Relaxed crystal structures

Bi12AlO20 (I23), relaxed in r2SCAN+rVV10:
{"group": "I23", "cell": {"a": 10.029}, "sites": [["Bi", "24f", 0.0096, 0.1737, 0.3162], ["Al", "2a", 0, 0, 0], ["O", "8c", 0.1917, 0.1917, 0.1917], ["O", "8c", 0.3975, 0.3975, 0.3975], ["O", "24f", 0.0159, 0.3664, 0.7546]]}

Bi12HfO20 (I23), relaxed in r2SCAN+rVV10:
{"group": "I23", "cell": {"a": 10.181}, "sites": [["Bi", "24f", 0.0123, 0.1756, 0.3201], ["Hf", "2a", 0, 0, 0], ["O", "8c", 0.184, 0.184, 0.184], ["O", "8c", 0.389, 0.389, 0.389], ["O", "24f", 0.0139, 0.3654, 0.75]]}

Bi12GeO20 (I23), relaxed in r2SCAN+rVV10:
{"group": "I23", "cell": {"a": 10.113}, "sites": [["Bi", "24f", 0.0155, 0.1752, 0.3193], ["Ge", "2a", 0, 0, 0], ["O", "8c", 0.1952, 0.1952, 0.1952], ["O", "8c", 0.3991, 0.3991, 0.3991], ["O", "24f", 0.0128, 0.3662, 0.7519]]}

Bi12ZnO20 (I23), relaxed in r2SCAN+rVV10:
{"group": "I23", "cell": {"a": 10.012}, "sites": [["Bi", "24f", 0.0057, 0.1721, 0.3153], ["Zn", "2a", 0, 0, 0], ["O", "8c", 0.1868, 0.1868, 0.1868], ["O", "8c", 0.3857, 0.3857, 0.3857], ["O", "24f", 0.0145, 0.3666, 0.7524]]}

Bi12O16(AsO4) (I23), relaxed in r2SCAN+rVV10:
{"group": "I23", "cell": {"a": 10.185}, "sites": [["Bi", "24f", 0.0219, 0.1753, 0.3246], ["As", "2a", 0, 0, 0], ["O", "8c", 0.1978, 0.1978, 0.1978], ["O", "8c", 0.4037, 0.4037, 0.4037], ["O", "24f", 0.0092, 0.3661, 0.7508]]}

Bi12MoO20 (I23), relaxed in r2SCAN+rVV10:
{"group": "I23", "cell": {"a": 10.167}, "sites": [["Bi", "24f", 0.0148, 0.175, 0.3213], ["Mo", "2a", 0, 0, 0], ["O", "8c", 0.1887, 0.1887, 0.1887], ["O", "8c", 0.3926, 0.3926, 0.3926], ["O", "24f", 0.0126, 0.3658, 0.7497]]}

Bi12MoO20 (I23), relaxed in PBEsol:
{"group": "I23", "cell": {"a": 10.275}, "sites": [["Bi", "24f", 0.0251, 0.1751, 0.3291], ["Mo", "2a", 0, 0, 0], ["O", "8c", 0.195, 0.195, 0.195], ["O", "8c", 0.3995, 0.3995, 0.3995], ["O", "24f", 0.0055, 0.3664, 0.75]]}

Bi12NbO20 (I23), relaxed in r2SCAN+rVV10:
{"group": "I23", "cell": {"a": 10.225}, "sites": [["Bi", "24f", 0.0192, 0.1757, 0.3249], ["Nb", "2a", 0, 0, 0], ["O", "8c", 0.1901, 0.1901, 0.1901], ["O", "8c", 0.3952, 0.3952, 0.3952], ["O", "24f", 0.0105, 0.3657, 0.7501]]}

Bi12TeO20 (I23), relaxed in r2SCAN+rVV10:
{"group": "I23", "cell": {"a": 10.228}, "sites": [["Bi", "24f", 0.0154, 0.1762, 0.3215], ["Te", "2a", 0, 0, 0], ["O", "8c", 0.1891, 0.1891, 0.1891], ["O", "8c", 0.3847, 0.3847, 0.3847], ["O", "24f", 0.0092, 0.3666, 0.7454]]}

Bi12BO20 (I23), relaxed in r2SCAN+rVV10:
{"group": "I23", "cell": {"a": 9.961}, "sites": [["Bi", "24f", 0.0131, 0.1731, 0.3157], ["B", "2a", 0, 0, 0], ["O", "8c", 0.2001, 0.2001, 0.2001], ["O", "8c", 0.4131, 0.4131, 0.4131], ["O", "24f", 0.0151, 0.367, 0.7563]]}

Bi12SbO20 (I23), relaxed in r2SCAN+rVV10:
{"group": "I23", "cell": {"a": 10.215}, "sites": [["Bi", "24f", 0.017, 0.1762, 0.3216], ["Sb", "2a", 0, 0, 0], ["O", "8c", 0.1926, 0.1926, 0.1926], ["O", "8c", 0.3879, 0.3879, 0.3879], ["O", "24f", 0.009, 0.3664, 0.7467]]}

Bi12TaO20 (I23), relaxed in r2SCAN+rVV10:
{"group": "I23", "cell": {"a": 10.228}, "sites": [["Bi", "24f", 0.0192, 0.1757, 0.325], ["Ta", "2a", 0, 0, 0], ["O", "8c", 0.1899, 0.1899, 0.1899], ["O", "8c", 0.3952, 0.3952, 0.3952], ["O", "24f", 0.0105, 0.3657, 0.75]]}
